Relaxed crystal structures

AgCu2SbS4 (I-42m), relaxed in HSE06:
{"group": "I-42m", "cell": {"a": 5.642, "c": 10.641}, "sites": [["Ag", "2a", 0, 0, 0], ["Cu", "4d", 0, 0.5, 0.25], ["Sb", "2b", 0, 0, 0.5], ["S", "8i", 0.2359, 0.2359, 0.3638]]}

CdGa4Sb4S (R3m), relaxed in HSE06:
{"group": "R3m", "cell": {"a": 4.316, "c": 52.69}, "sites": [["Cd", "3a", 0, 0, 0], ["Ga", "3a", 0, 0, 0.1962], ["Ga", "3a", 0, 0, 0.3947], ["Ga", "3a", 0, 0, 0.5969], ["Ga", "3a", 0, 0, 0.7954], ["Sb", "3a", 0, 0, 0.1456], ["Sb", "3a", 0, 0, 0.5463], ["Sb", "3a", 0, 0, 0.7448], ["Sb", "3a", 0, 0, 0.9471], ["S", "3a", 0, 0, 0.3507]]}

Ag3SbSe2S2 (C2), relaxed in HSE06:
{"group": "C2", "cell": {"a": 13.129, "b": 5.972, "c": 5.984, "beta": 116.49}, "sites": [["Ag", "2a", 0, 0, 0], ["Ag", "4c", 0.2504, 0.5072, 0.2776], ["Sb", "2b", 0, 0.516, 0.5], ["Se", "4c", 0.1254, 0.2752, 0.8607], ["S", "4c", 0.1161, 0.744, 0.3822]]}

CdGaSbS (R3m), relaxed in HSE06:
{"group": "R3m", "cell": {"a": 4.268, "c": 20.755}, "sites": [["Cd", "3a", 0, 0, 0], ["Ga", "3a", 0, 0, 0.489], ["Sb", "3a", 0, 0, 0.8653], ["S", "3a", 0, 0, 0.3763]]}

CdAlSbS (I212121), relaxed in HSE06:
{"group": "I2_12_12_1", "cell": {"a": 6.419, "b": 6.174, "c": 11.068}, "sites": [["Al", "4c", 0, 0.25, 0.1435], ["Cd", "4c", 0, 0.25, 0.6187], ["S", "4a", 0.804, 0, 0.25], ["Sb", "4b", 0.25, 0.0382, 0]]}
